Relaxed structures: P6/mmm YCo5(11-21) on Im-3m W(100)

1 cell of YCo5(11-21) on 4 of W(100), with [2-1-1-3] along [001]; the film is strained by +4.8% and −2.9% in the plane and −1.1% along its normal. The learned potential PET-MAD placed the film on the substrate, for up to three pairs of terminations. DFT then relaxed up to 6 Å on each side of the interface, with the rest of the substrate held and the rest of the film rigid, and the same atoms of each slab alone.

The strained slab of P6/mmm YCo5(11-21) alone (30 Co and 6 Y atoms), relaxed in r2SCAN+rVV10:
36
Lattice="6.3177 0 0 0 6.3177 0 0 0 25.6" pbc="T T F"
Co 5.026 1.882 7.168
Co 2.953 1.742 8.147
Y 0.814 3.988 8.092
Co 4.885 6.127 8.147
Co 0.701 0.943 8.2
Co 4.086 3.875 8.2
Co 2.769 5.943 9.133
Co 1.69 1.707 10.199
Y 4.844 1.701 10.209
Co 2.711 3.84 10.18
Co 4.851 4.864 10.199
Co 0.665 5.885 10.18
Co 0.559 3.733 11.224
Co 0.465 1.555 12.269
Co 2.581 2.586 12.259
Co 4.698 3.639 12.269
Y 2.571 5.746 12.271
Co 5.729 5.755 12.259
Co 4.611 1.468 13.314
Co 0.325 0.34 14.343
Co 2.43 1.393 14.343
Y 0.325 3.499 14.343
Co 3.483 3.499 14.343
Co 4.536 5.605 14.343
Co 2.356 5.53 15.372
Co 1.228 1.243 16.4
Y 4.387 1.243 16.4
Co 2.281 3.349 16.4
Co 4.387 4.402 16.4
Co 0.175 5.455 16.4
Co 0.1 3.274 17.429
Co 0.025 1.094 18.458
Co 2.131 2.147 18.458
Co 4.237 3.2 18.458
Y 2.131 5.306 18.458
Co 5.29 5.306 18.458

The strained slab of P6/mmm YCo5(11-21) alone (30 Co and 6 Y atoms), relaxed in r2SCAN+rVV10:
36
Lattice="6.3177 0 0 0 6.3177 0 0 0 25.6" pbc="T T F"
Y 4.703 1.554 7.127
Co 1.605 1.517 7.207
Co 2.572 3.73 7.173
Co 4.665 4.774 7.207
Co 0.561 5.74 7.174
Co 0.426 3.595 8.091
Co 2.478 2.469 9.15
Co 5.618 5.646 9.15
Co 0.33 1.463 9.164
Co 4.612 3.499 9.164
Y 2.449 5.617 9.188
Co 4.493 1.344 10.2
Co 0.195 0.21 11.232
Co 2.324 1.252 11.246
Y 0.202 3.371 11.241
Co 3.358 3.364 11.232
Co 4.401 5.493 11.246
Co 2.232 5.401 12.286
Co 1.104 1.114 13.314
Y 4.263 1.114 13.314
Co 2.157 3.22 13.314
Co 4.263 4.273 13.314
Co 0.051 5.326 13.314
Co 6.294 3.145 14.343
Co 6.219 0.964 15.372
Co 2.007 2.017 15.372
Co 4.113 3.07 15.372
Y 2.007 5.176 15.372
Co 5.166 5.176 15.372
Co 4.038 0.889 16.4
Co 1.857 0.815 17.429
Co 2.91 2.921 17.429
Y 6.069 2.921 17.429
Co 3.963 5.027 17.429
Co 6.069 6.079 17.429
Co 1.783 4.952 18.458
